Relaxed structures from a DFT study of a Si dangling bond (backed by two Si and one Ge, a centre of the Pb family) near the interface of SiO2 on Si0.75Ge0.25(001) strained to Si

They can include metastable forms and reference structures, such as a clean host or a free molecule. Learned potentials proposed many of the starting structures, and made any amorphous part.

A reaction's end (Ge20H8O70Si113), relaxed in r2SCAN:
211
Lattice="10.8886 0 0 0 10.8886 0 0.5327 0.1803 30.2467" pbc="T T T"
O 2.819 8.206 0.145
O 8.331 2.72 0.239
Si 4.419 4.122 0.633
Si 1.662 7.11 0.587
Si 3.941 9.327 0.622
Si 1.293 1.29 0.708
Si 7.46 7.387 0.745
Si 9.15 9.115 0.735
Si 7.255 1.576 0.757
Si 9.45 3.787 0.826
Si 2.819 5.421 1.833
Si 5.587 8.21 1.93
Si 2.835 0.049 1.965
Si 8.328 5.534 1.954
Si 0.101 8.212 1.957
Si 5.692 2.779 2.052
Si 8.295 10.857 2.085
Si 0.049 2.613 2.17
Si 4.208 6.782 3.245
Si 4.22 1.413 3.319
Si 1.505 4.079 3.305
Si 1.474 9.563 3.334
Si 7.008 4.163 3.39
Si 9.704 6.816 3.365
Si 6.854 9.559 3.396
Si 9.614 1.285 3.51
Si 2.873 8.178 4.64
Si 2.877 2.769 4.7
Ge 0.142 5.418 4.747
Ge 5.535 5.455 4.732
Si 8.298 8.195 4.699
Ge 5.511 0.028 4.78
Si 8.313 2.764 4.77
Ge 0.125 10.828 4.831
Ge 1.518 1.405 6.139
Si 4.191 4.088 6.145
Ge 1.537 6.842 6.116
Ge 6.943 6.849 6.134
Si 4.153 9.506 6.127
Ge 6.931 1.419 6.165
Si 9.662 4.067 6.167
Si 9.609 9.485 6.18
Si 11.01 2.732 7.547
Si 5.546 2.764 7.537
Si 8.3 5.435 7.507
Si 2.867 5.455 7.529
Si 5.54 8.201 7.517
Si 11.003 8.159 7.518
Si 2.84 10.878 7.516
Si 8.29 10.894 7.535
Si 4.182 1.383 8.852
Si 9.632 1.378 8.908
Si 1.508 4.077 8.879
Si 6.944 4.092 8.889
Si 4.199 6.839 8.901
Si 9.648 6.796 8.865
Si 1.471 9.524 8.875
Si 6.911 9.543 8.882
Si 2.873 2.737 10.246
Si 8.29 8.165 10.2
Si 8.289 2.753 10.284
Ge 5.565 5.444 10.282
Ge 10.997 5.41 10.259
Si 2.843 8.213 10.264
Ge 5.517 10.916 10.258
Ge 10.985 10.864 10.287
Si 9.579 9.476 11.633
Ge 1.53 1.375 11.664
Ge 6.875 1.424 11.696
Si 4.202 4.064 11.67
Si 9.648 4.071 11.692
Ge 1.499 6.809 11.659
Ge 6.971 6.842 11.682
Si 4.159 9.576 11.676
Si 11.032 2.72 13.029
Si 2.899 5.436 13.034
Si 10.921 8.117 13.002
Si 5.553 8.245 12.987
Si 8.198 10.819 12.974
Si 8.325 5.441 13.082
Si 2.85 10.914 13.129
Si 5.507 2.786 13.154
Si 9.601 1.276 14.217
Si 4.271 6.866 14.336
Si 1.418 9.434 14.31
Si 1.533 4.084 14.38
Si 6.848 9.546 14.44
Si 6.956 4.141 14.475
Si 9.626 6.814 14.492
Si 4.157 1.43 14.575
Si 8.336 2.63 15.64
Si 10.89 10.756 15.577
Si 2.806 8.119 15.654
Ge 11.062 5.415 15.807
Ge 5.772 5.751 15.834
Si 8.25 8.231 15.805
Si 2.996 3.025 15.924
Ge 5.533 10.925 15.941
O 1.032 0.939 16.28
Si 9.982 3.639 16.942
Si 7.286 1.174 17.142
Si 4.217 4.628 17.091
Si 1.801 6.572 17.101
Si 3.904 9.569 17.079
Si 9.408 9.764 17.09
Si 0.714 2.05 17.416
O 2.202 2.734 17.412
Ge 6.919 7.206 17.518
O 3.023 5.623 17.645
O 8.36 10.916 17.638
H 2.824 10.372 17.707
H 9.521 4.012 18.289
H 3.388 1.932 18.417
O 6.909 2.092 18.425
O 5.035 4.053 18.376
O 1.095 7.237 18.407
O 9.982 8.986 18.42
Si 5.291 8.577 18.638
O 4.159 1.426 18.72
O 11.197 1.237 18.757
Si 6.309 3.411 19.134
O 7.513 4.512 19.242
O 9.587 6.43 19.176
Si 10.627 7.685 19.155
H 3.805 0.793 19.35
Si 8.003 6.057 19.407
O 5.842 9.872 19.513
O 4.729 7.521 19.773
Si 10.93 1.229 20.348
O 5.853 3.034 20.624
O 11.053 8.136 20.65
O 9.347 1.157 20.725
O 0.685 2.587 20.907
O 0.735 10.767 20.94
O 7.79 6.405 20.998
Si 5.656 10.351 21.057
O 4.656 0.712 21.269
O 3.266 2.922 21.283
Si 4.569 7.607 21.387
Si 4.732 2.316 21.528
O 1.6 4.94 21.639
Si 10.98 9.433 21.612
O 7.087 10.823 21.593
O 3.037 7.243 21.747
Si 1.79 3.323 21.818
Si 8.628 0.242 21.866
O 4.997 9.102 21.858
O 9.414 9.72 21.919
O 5.511 6.558 22.164
Si 7.041 6.113 22.412
Si 2.324 6.048 22.57
O 7.08 4.552 22.87
O 5.232 2.589 23.046
O 0.857 9.144 22.997
O 8.742 0.999 23.281
O 1.508 2.812 23.322
O 3.467 5.225 23.364
O 7.656 7.001 23.621
O 1.322 6.662 23.672
Si 6.259 3.545 23.853
H 1.987 3.201 24.061
Si 0.667 8.051 24.173
O 10.002 7.775 24.427
Si 8.107 1.228 24.741
O 7.236 2.593 24.717
O 5.408 4.451 24.895
Si 3.95 5.135 24.893
Si 8.58 7.247 24.928
O 7.197 10.821 25.146
O 1.336 8.586 25.525
O 2.812 4.19 25.568
O 4.03 6.604 25.551
O 8.746 5.841 25.733
O 9.344 1.436 25.759
O 7.977 8.392 25.912
O 5.452 8.844 25.944
H 2.793 10.598 26.023
Si 6.894 9.575 26.15
O 0.771 2.713 26.38
Si 4.542 7.686 26.644
Si 2.13 9.446 26.643
Si 10.171 2.257 26.871
Si 2.048 3.581 26.854
O 9.364 3.631 27.2
Si 8.972 5.21 27.208
O 3.253 8.438 27.277
O 3.102 2.623 27.612
O 5.27 4.169 27.648
O 6.933 10.202 27.65
O 1.63 4.815 27.8
O 5.392 6.851 27.754
O 1.088 9.985 27.76
O 10.176 6.051 27.925
O 5.374 1.463 27.958
O 7.594 5.374 28.03
O 10.367 1.228 28.114
Si 4.567 2.831 28.256
Si 6.014 5.461 28.317
Si 6.156 0.253 28.714
Si 0.58 5.555 28.777
Si 11.033 10.794 28.794
O 9.922 9.777 29.406
O 1.378 6.761 29.5
O 5.104 10.216 29.529
H 7.71 7.333 29.556
O 7.22 0.96 29.696
O 4.441 3.121 29.846
O 10.925 4.473 29.84
O 5.771 5.379 29.926
H 2.35 2.433 29.984
O 0.987 0.353 30.094

A reaction's end (Ge20H8O70Si113), relaxed in r2SCAN:
211
Lattice="10.8886 0 0 0 10.8886 0 0.5327 0.1803 30.2467" pbc="T T T"
O 2.822 8.201 0.148
O 8.334 2.712 0.24
Si 4.411 4.117 0.632
Si 1.666 7.104 0.592
Si 3.944 9.322 0.624
Si 1.29 1.282 0.706
Si 9.151 9.105 0.742
Si 7.257 1.568 0.753
Si 9.45 3.78 0.832
Si 7.46 7.38 0.752
Si 2.82 5.417 1.84
Si 5.588 8.206 1.935
Si 2.835 0.044 1.965
Si 5.691 2.772 2.047
Si 8.329 5.527 1.96
Si 0.103 8.206 1.961
Si 8.296 10.853 2.087
Si 0.051 2.607 2.174
Si 4.221 1.409 3.319
Si 1.505 4.075 3.311
Si 4.209 6.78 3.252
Si 1.476 9.559 3.337
Si 7.005 4.156 3.391
Si 9.705 6.81 3.369
Si 6.856 9.556 3.4
Si 9.615 1.28 3.514
Si 2.875 8.177 4.646
Si 2.88 2.766 4.703
Ge 5.538 5.452 4.736
Si 8.301 8.193 4.703
Si 8.315 2.761 4.774
Ge 0.144 5.415 4.753
Ge 0.128 10.825 4.834
Ge 5.513 10.916 4.782
Ge 1.52 1.404 6.142
Si 4.193 4.086 6.149
Ge 1.539 6.841 6.122
Ge 6.947 6.847 6.137
Si 4.157 9.506 6.132
Ge 6.932 1.417 6.169
Si 9.664 4.066 6.172
Si 9.612 9.483 6.184
Si 5.548 2.763 7.542
Si 8.304 5.437 7.514
Si 2.871 5.455 7.534
Si 5.546 8.201 7.521
Si 11.006 8.16 7.524
Si 2.844 10.881 7.52
Si 8.294 10.894 7.539
Si 11.016 2.735 7.552
Si 4.18 1.389 8.861
Si 9.638 1.379 8.911
Si 1.513 4.081 8.889
Si 6.948 4.092 8.892
Si 4.205 6.838 8.905
Si 9.652 6.798 8.874
Si 1.478 9.524 8.879
Si 6.917 9.544 8.888
Si 8.296 8.171 10.213
Si 2.879 2.747 10.263
Si 8.296 2.756 10.286
Ge 5.571 5.444 10.286
Ge 11.003 5.416 10.269
Si 2.85 8.211 10.268
Ge 5.518 10.917 10.258
Ge 10.997 10.87 10.288
Si 9.597 9.485 11.636
Ge 1.531 1.382 11.676
Ge 6.874 1.429 11.69
Si 4.211 4.076 11.69
Si 9.652 4.074 11.698
Ge 1.511 6.811 11.67
Ge 6.975 6.84 11.688
Si 4.162 9.578 11.68
Si 11.032 2.728 13.043
Si 10.942 8.13 13.01
Si 5.552 8.24 12.991
Si 8.209 10.833 12.961
Si 2.904 5.445 13.061
Si 8.333 5.444 13.091
Si 2.859 10.919 13.134
Si 5.522 2.788 13.163
Si 9.582 1.296 14.225
Si 1.426 9.456 14.329
Si 1.549 4.071 14.4
Si 4.266 6.892 14.369
Si 6.883 9.532 14.411
Si 6.969 4.144 14.492
Si 9.651 6.816 14.488
Si 4.175 1.426 14.577
Si 10.884 10.788 15.571
Si 8.365 2.663 15.687
Si 2.817 8.175 15.704
Ge 11.087 5.43 15.813
Ge 5.767 5.743 15.841
Si 8.281 8.236 15.793
Ge 5.591 10.91 15.895
Si 3.005 2.992 15.95
O 0.989 1.023 16.226
Si 10.033 3.664 16.982
Si 7.295 1.174 17.139
Si 4.199 4.615 17.086
Si 1.813 6.595 17.118
Si 3.985 9.621 17.11
Si 9.421 9.78 17.087
Si 0.767 2.067 17.44
O 2.26 2.711 17.443
Ge 6.954 7.182 17.486
O 8.37 10.924 17.649
O 3.029 5.633 17.652
O 3.022 10.761 17.818
H 9.571 4.051 18.324
O 6.792 2.026 18.439
O 5 3.995 18.362
O 1.106 7.243 18.441
O 9.991 8.985 18.41
Si 5.368 8.557 18.631
H 2.546 10.516 18.616
O 11.197 1.219 18.75
Si 6.299 3.41 19.114
O 7.52 4.485 19.178
O 9.587 6.43 19.19
Si 10.621 7.689 19.163
Si 8.004 6.035 19.383
O 5.937 9.862 19.479
O 4.833 7.508 19.791
H 2.627 9.043 19.93
Si 10.888 1.277 20.335
H 2.738 9.677 20.305
O 5.821 3.088 20.608
O 9.301 1.22 20.703
O 11.023 8.167 20.656
O 0.644 2.646 20.867
O 4.607 0.773 21.048
O 7.755 6.344 20.974
Si 5.636 10.417 20.976
O 0.661 10.819 20.971
O 3.233 2.966 21.25
Si 4.609 7.657 21.395
Si 4.691 2.338 21.477
O 1.589 4.994 21.613
Si 10.899 9.47 21.606
O 7.017 10.957 21.589
O 3.076 7.266 21.725
Si 8.578 0.297 21.837
Si 1.756 3.373 21.78
O 4.98 9.185 21.812
O 9.319 9.744 21.846
O 5.542 6.655 22.241
Si 7.046 6.102 22.418
Si 2.337 6.086 22.546
O 7.019 4.538 22.864
O 5.198 2.539 23.004
O 0.76 9.195 23
O 8.753 0.997 23.274
O 1.465 2.858 23.281
O 3.46 5.24 23.346
O 1.344 6.724 23.641
O 7.749 6.958 23.599
Si 6.21 3.504 23.83
H 1.937 3.244 24.027
Si 0.675 8.092 24.176
O 10.039 7.77 24.522
Si 8.097 1.213 24.729
O 7.197 2.558 24.688
O 5.354 4.387 24.885
Si 3.923 5.124 24.88
Si 8.602 7.221 24.948
O 7.204 10.793 25.13
O 2.76 4.201 25.543
O 1.404 8.656 25.483
O 4.036 6.582 25.554
O 9.322 1.442 25.757
O 8.743 5.813 25.75
O 7.953 8.359 25.911
O 5.439 8.836 25.936
Si 6.886 9.558 26.142
H 2.853 10.631 26.113
O 0.76 2.697 26.383
Si 4.543 7.671 26.644
Si 2.161 9.461 26.662
Si 2.036 3.574 26.844
Si 10.16 2.242 26.875
O 9.362 3.615 27.226
Si 8.974 5.194 27.229
O 3.255 8.415 27.287
O 3.112 2.624 27.582
O 5.282 4.165 27.646
O 6.926 10.196 27.638
O 1.628 4.799 27.805
O 5.404 6.845 27.751
O 1.089 9.964 27.768
O 10.18 6.041 27.934
O 5.373 1.459 27.962
O 10.357 1.201 28.107
O 7.601 5.366 28.055
Si 4.568 2.83 28.248
Si 6.019 5.456 28.324
Si 6.158 0.246 28.711
Si 0.585 5.545 28.786
Si 11.03 10.776 28.797
O 9.92 9.758 29.409
O 1.387 6.75 29.503
O 5.108 10.208 29.529
H 7.709 7.33 29.563
O 7.227 0.949 29.69
O 4.426 3.124 29.837
O 10.93 4.466 29.85
O 5.762 5.378 29.929
H 2.344 2.418 29.973
O 0.978 0.345 30.097

A reaction's end (Ge20H8O70Si113), relaxed in r2SCAN:
211
Lattice="10.8886 0 0 0 10.8886 0 0.5327 0.1803 30.2467" pbc="T T T"
O 2.82 8.2 0.15
O 8.333 2.714 0.242
Si 4.417 4.116 0.633
Si 1.664 7.103 0.591
Si 3.94 9.323 0.626
Si 1.29 1.285 0.708
Si 7.46 7.381 0.747
Si 9.149 9.108 0.737
Si 7.256 1.57 0.759
Si 9.451 3.781 0.829
Si 2.82 5.416 1.837
Si 5.588 8.205 1.932
Si 2.832 0.043 1.967
Si 8.328 5.528 1.956
Si 0.101 8.206 1.958
Si 5.691 2.773 2.053
Si 8.296 10.852 2.087
Si 0.051 2.609 2.173
Si 4.21 6.777 3.248
Si 4.22 1.407 3.32
Si 1.507 4.073 3.309
Si 1.474 9.557 3.336
Si 7.008 4.156 3.39
Si 9.705 6.809 3.366
Si 6.856 9.553 3.398
Si 9.616 1.279 3.512
Si 2.874 8.172 4.641
Si 2.879 2.763 4.702
Ge 0.144 5.413 4.749
Ge 5.538 5.45 4.734
Si 8.3 8.189 4.701
Si 8.315 2.758 4.77
Ge 0.127 10.822 4.833
Ge 5.512 10.911 4.78
Ge 1.521 1.399 6.141
Si 4.194 4.082 6.146
Ge 1.539 6.836 6.117
Ge 6.947 6.843 6.136
Si 4.156 9.499 6.128
Ge 6.933 1.413 6.165
Si 9.665 4.061 6.167
Si 9.611 9.479 6.181
Si 11.013 2.728 7.547
Si 5.55 2.758 7.538
Si 2.87 5.449 7.529
Si 8.304 5.43 7.509
Si 5.544 8.194 7.518
Si 11.006 8.154 7.518
Si 2.845 10.872 7.517
Si 8.293 10.888 7.535
Si 4.187 1.376 8.854
Si 9.635 1.373 8.908
Si 1.512 4.072 8.88
Si 6.949 4.085 8.889
Si 4.204 6.831 8.901
Si 9.653 6.791 8.866
Si 1.476 9.517 8.876
Si 6.915 9.537 8.883
Si 2.877 2.731 10.245
Si 8.296 8.162 10.201
Si 8.294 2.746 10.286
Ge 5.57 5.436 10.281
Ge 11.002 5.407 10.259
Si 2.849 8.206 10.263
Ge 5.524 10.911 10.261
Ge 10.99 10.86 10.285
Si 9.586 9.474 11.633
Ge 1.533 1.37 11.665
Ge 6.885 1.415 11.703
Si 4.21 4.051 11.668
Si 9.653 4.067 11.691
Ge 1.509 6.802 11.66
Ge 6.976 6.835 11.678
Si 4.162 9.571 11.675
Si 11.042 2.722 13.029
Si 2.909 5.424 13.03
Si 10.931 8.114 12.997
Si 5.56 8.241 12.982
Si 8.215 10.816 12.984
Si 8.328 5.434 13.08
Si 2.855 10.91 13.13
Si 5.511 2.772 13.157
Si 9.612 1.289 14.227
Si 4.28 6.858 14.326
Si 1.419 9.435 14.311
Si 1.551 4.072 14.384
Si 6.857 9.534 14.439
Si 6.956 4.135 14.472
Si 9.636 6.81 14.481
Si 4.164 1.414 14.583
Si 8.336 2.634 15.65
Si 2.812 8.108 15.642
Si 10.878 10.748 15.581
Ge 11.078 5.419 15.79
Ge 5.769 5.738 15.828
Si 8.255 8.214 15.796
Si 3.002 3.003 15.945
Ge 5.529 10.887 15.948
O 1.039 0.876 16.361
Si 9.995 3.652 16.922
Si 7.281 1.163 17.133
Si 4.215 4.616 17.089
Si 1.808 6.57 17.099
Si 3.905 9.511 17.12
Si 9.396 9.751 17.084
Si 0.717 2.07 17.435
O 2.216 2.708 17.418
H 2.117 10.817 17.446
Ge 6.94 7.175 17.502
O 3.026 5.616 17.644
O 8.355 10.908 17.634
O 2.752 10.308 17.975
H 9.564 4.024 18.28
O 6.853 2.061 18.426
O 5.048 4.045 18.366
O 1.096 7.223 18.405
O 9.983 8.978 18.408
H 4.517 1.262 18.62
H 3.927 1.705 18.572
Si 5.332 8.542 18.642
O 11.136 1.288 18.767
Si 6.328 3.422 19.125
O 7.552 4.491 19.221
O 9.596 6.433 19.196
Si 10.638 7.689 19.157
Si 8.016 6.047 19.402
O 5.864 9.87 19.479
O 4.797 7.494 19.794
Si 10.898 1.266 20.362
O 5.835 3.065 20.605
O 11.06 8.158 20.644
O 9.312 1.193 20.735
O 0.655 2.624 20.918
O 0.695 10.803 20.949
O 7.757 6.387 20.984
Si 5.622 10.391 21.004
O 4.635 0.765 21.155
O 3.253 2.971 21.254
Si 4.576 7.639 21.398
Si 4.709 2.342 21.503
O 1.583 4.972 21.643
Si 10.952 9.458 21.599
O 7.045 10.861 21.578
O 3.043 7.258 21.732
Si 1.778 3.353 21.809
O 4.953 9.159 21.823
Si 8.593 0.251 21.853
O 9.372 9.721 21.874
O 5.521 6.632 22.229
Si 7.039 6.125 22.421
Si 2.322 6.075 22.565
O 7.048 4.56 22.867
O 5.211 2.586 23.025
O 0.815 9.179 22.993
O 8.728 0.972 23.285
O 1.521 2.832 23.314
O 3.461 5.245 23.361
O 7.713 6.993 23.611
O 1.331 6.704 23.667
Si 6.235 3.539 23.842
H 2.001 3.225 24.051
Si 0.675 8.09 24.176
O 10.024 7.798 24.486
Si 8.09 1.221 24.739
O 7.217 2.584 24.698
O 5.385 4.434 24.894
Si 3.936 5.137 24.891
Si 8.597 7.248 24.941
O 7.182 10.818 25.157
O 1.381 8.643 25.501
O 2.792 4.192 25.559
O 4.023 6.597 25.565
O 8.752 5.838 25.741
O 9.327 1.442 25.757
O 7.962 8.383 25.917
O 5.44 8.84 25.95
H 2.835 10.629 26.088
Si 6.883 9.569 26.156
O 0.764 2.704 26.382
Si 4.536 7.681 26.655
Si 2.15 9.466 26.659
Si 2.041 3.576 26.849
Si 10.162 2.252 26.871
O 9.364 3.629 27.21
Si 8.973 5.207 27.217
O 3.25 8.432 27.294
O 3.103 2.623 27.603
O 5.272 4.167 27.65
O 6.927 10.193 27.657
O 1.625 4.807 27.799
O 5.391 6.848 27.763
O 1.086 9.982 27.767
O 10.175 6.048 27.937
O 5.372 1.461 27.962
O 7.594 5.373 28.036
O 10.355 1.218 28.111
Si 4.565 2.829 28.254
Si 6.014 5.458 28.322
Si 6.153 0.25 28.718
Si 0.581 5.548 28.782
Si 11.025 10.79 28.796
O 9.917 9.768 29.407
O 1.383 6.751 29.504
O 5.099 10.216 29.535
H 7.709 7.328 29.559
O 7.22 0.955 29.698
O 4.434 3.119 29.844
O 10.929 4.465 29.846
O 5.771 5.373 29.93
H 2.349 2.421 29.979
O 0.973 0.353 30.1

A reaction's end (Ge20H8O70Si113), relaxed in r2SCAN:
211
Lattice="10.8886 0 0 0 10.8886 0 0.5327 0.1803 30.2467" pbc="T T T"
O 2.82 8.197 0.148
O 8.333 2.709 0.243
Si 4.407 4.114 0.638
Si 1.662 7.102 0.591
Si 3.941 9.319 0.624
Si 1.287 1.28 0.708
Si 9.148 9.102 0.744
Si 7.255 1.566 0.757
Si 9.448 3.778 0.832
Si 7.458 7.378 0.754
Si 2.816 5.415 1.843
Si 5.586 8.204 1.936
Si 2.833 0.041 1.965
Si 8.328 5.524 1.961
Si 0.102 8.204 1.962
Si 5.69 2.77 2.05
Si 8.296 10.85 2.089
Si 0.052 2.608 2.175
Si 4.221 1.405 3.32
Si 1.506 4.072 3.314
Si 4.209 6.777 3.253
Si 1.476 9.556 3.338
Si 7.007 4.152 3.392
Si 9.706 6.807 3.37
Si 6.857 9.552 3.401
Si 9.617 1.278 3.514
Si 2.877 8.174 4.647
Si 2.882 2.763 4.704
Ge 5.54 5.449 4.737
Si 8.302 8.189 4.703
Si 8.318 2.758 4.774
Ge 0.146 5.413 4.755
Ge 0.13 10.823 4.835
Ge 5.515 10.913 4.782
Ge 1.525 1.399 6.144
Si 4.196 4.081 6.15
Ge 1.542 6.837 6.123
Ge 6.95 6.843 6.138
Si 4.161 9.503 6.132
Ge 6.936 1.412 6.169
Si 9.668 4.062 6.173
Si 9.615 9.479 6.184
Si 5.554 2.76 7.542
Si 8.309 5.433 7.513
Si 2.875 5.45 7.534
Si 5.55 8.198 7.521
Si 11.01 8.156 7.524
Si 2.852 10.876 7.522
Si 8.299 10.89 7.539
Si 0.133 2.73 7.551
Si 4.19 1.384 8.864
Si 9.644 1.374 8.909
Si 1.519 4.074 8.888
Si 6.955 4.087 8.892
Si 4.21 6.835 8.903
Si 9.657 6.794 8.874
Si 1.486 9.518 8.878
Si 6.922 9.54 8.888
Si 8.301 8.166 10.211
Si 2.888 2.744 10.263
Si 8.305 2.751 10.285
Ge 5.578 5.442 10.282
Ge 11.008 5.409 10.267
Si 2.855 8.204 10.268
Ge 5.529 10.914 10.263
Ge 11.006 10.866 10.284
Si 9.609 9.478 11.63
Ge 1.54 1.378 11.674
Ge 6.894 1.423 11.695
Si 4.223 4.074 11.687
Si 9.659 4.069 11.699
Ge 1.518 6.798 11.67
Ge 6.98 6.836 11.688
Si 4.169 9.571 11.677
Si 11.045 2.727 13.042
Si 10.944 8.114 13.004
Si 5.558 8.236 12.989
Si 8.238 10.829 12.964
Si 2.916 5.437 13.064
Si 8.337 5.438 13.09
Si 2.865 10.913 13.13
Si 5.539 2.79 13.157
Si 9.61 1.296 14.236
Si 1.427 9.441 14.314
Si 1.561 4.063 14.407
Si 4.269 6.889 14.372
Si 6.901 9.528 14.398
Si 6.976 4.146 14.5
Si 9.651 6.808 14.491
Si 4.192 1.424 14.558
Si 10.894 10.761 15.576
Si 8.378 2.66 15.687
Si 2.817 8.174 15.701
Ge 11.095 5.424 15.814
Ge 5.769 5.748 15.85
Si 8.266 8.216 15.794
Si 3.027 2.978 15.949
Ge 5.609 10.909 15.865
O 1.048 0.908 16.304
Si 10.066 3.637 16.977
Si 7.299 1.171 17.13
Si 4.202 4.613 17.089
Si 1.813 6.593 17.122
Si 3.982 9.644 17.07
Si 9.407 9.764 17.072
Si 0.796 2.027 17.447
O 2.307 2.637 17.448
Ge 6.92 7.21 17.504
H 3.066 10.674 17.61
O 8.372 10.919 17.641
O 3.022 5.622 17.655
H 9.617 4.007 18.331
O 6.79 2.024 18.425
O 4.995 3.989 18.367
O 9.984 8.976 18.396
O 1.101 7.225 18.454
Si 5.32 8.603 18.638
O 11.199 1.235 18.778
Si 6.3 3.405 19.111
O 7.521 4.483 19.166
O 9.574 6.428 19.191
Si 10.606 7.683 19.153
Si 7.985 6.039 19.381
O 5.923 9.89 19.481
O 4.848 7.513 19.785
H 2.31 8.686 19.945
O 2.895 9.451 19.913
H 2.366 10.189 20.241
Si 10.879 1.298 20.356
O 5.827 3.07 20.605
O 11.032 8.186 20.641
O 9.293 1.242 20.714
O 0.642 2.657 20.896
O 7.75 6.339 20.975
Si 5.61 10.426 20.983
O 0.645 10.828 20.996
O 4.571 0.775 21.073
O 3.236 2.991 21.242
Si 4.607 7.68 21.387
Si 4.685 2.343 21.48
O 1.586 5.008 21.627
Si 10.858 9.473 21.611
O 6.99 11.012 21.573
O 3.072 7.277 21.723
Si 8.55 0.311 21.829
Si 1.765 3.389 21.793
O 9.276 9.746 21.806
O 5.05 9.174 21.852
O 5.521 6.64 22.221
Si 7.026 6.104 22.413
Si 2.343 6.099 22.554
O 7.012 4.54 22.864
O 5.185 2.551 23.008
O 0.704 9.196 23.009
O 8.753 0.975 23.28
O 1.491 2.865 23.294
O 3.46 5.247 23.355
O 1.351 6.74 23.648
O 7.725 6.961 23.6
Si 6.206 3.507 23.831
H 1.962 3.253 24.039
Si 0.654 8.091 24.186
O 10.026 7.74 24.531
Si 8.091 1.208 24.73
O 7.196 2.555 24.68
O 5.355 4.389 24.893
Si 3.924 5.124 24.888
Si 8.579 7.212 24.949
O 7.194 10.794 25.136
O 2.761 4.197 25.548
O 1.379 8.671 25.487
O 4.032 6.581 25.564
O 9.317 1.44 25.758
O 8.712 5.804 25.754
O 7.942 8.357 25.912
O 5.428 8.839 25.947
Si 6.877 9.558 26.147
H 2.849 10.631 26.115
O 0.754 2.698 26.388
Si 4.535 7.671 26.652
Si 2.152 9.464 26.665
Si 2.032 3.573 26.848
Si 10.153 2.241 26.877
O 9.351 3.612 27.227
Si 8.961 5.19 27.232
O 3.24 8.412 27.288
O 3.106 2.623 27.588
O 6.924 10.196 27.643
O 5.272 4.168 27.652
O 1.624 4.801 27.805
O 5.397 6.848 27.76
O 1.086 9.97 27.775
O 10.173 6.038 27.928
O 5.37 1.46 27.965
O 10.349 1.201 28.11
O 7.594 5.363 28.068
Si 4.562 2.83 28.254
Si 6.011 5.457 28.332
Si 6.153 0.246 28.714
Si 0.577 5.545 28.783
Si 11.021 10.778 28.802
O 9.914 9.755 29.411
O 1.378 6.75 29.504
O 5.103 10.207 29.529
H 7.709 7.327 29.565
O 7.223 0.947 29.694
O 4.423 3.122 29.843
O 10.923 4.464 29.846
O 5.754 5.378 29.937
H 2.341 2.411 29.97
O 0.965 0.346 30.106
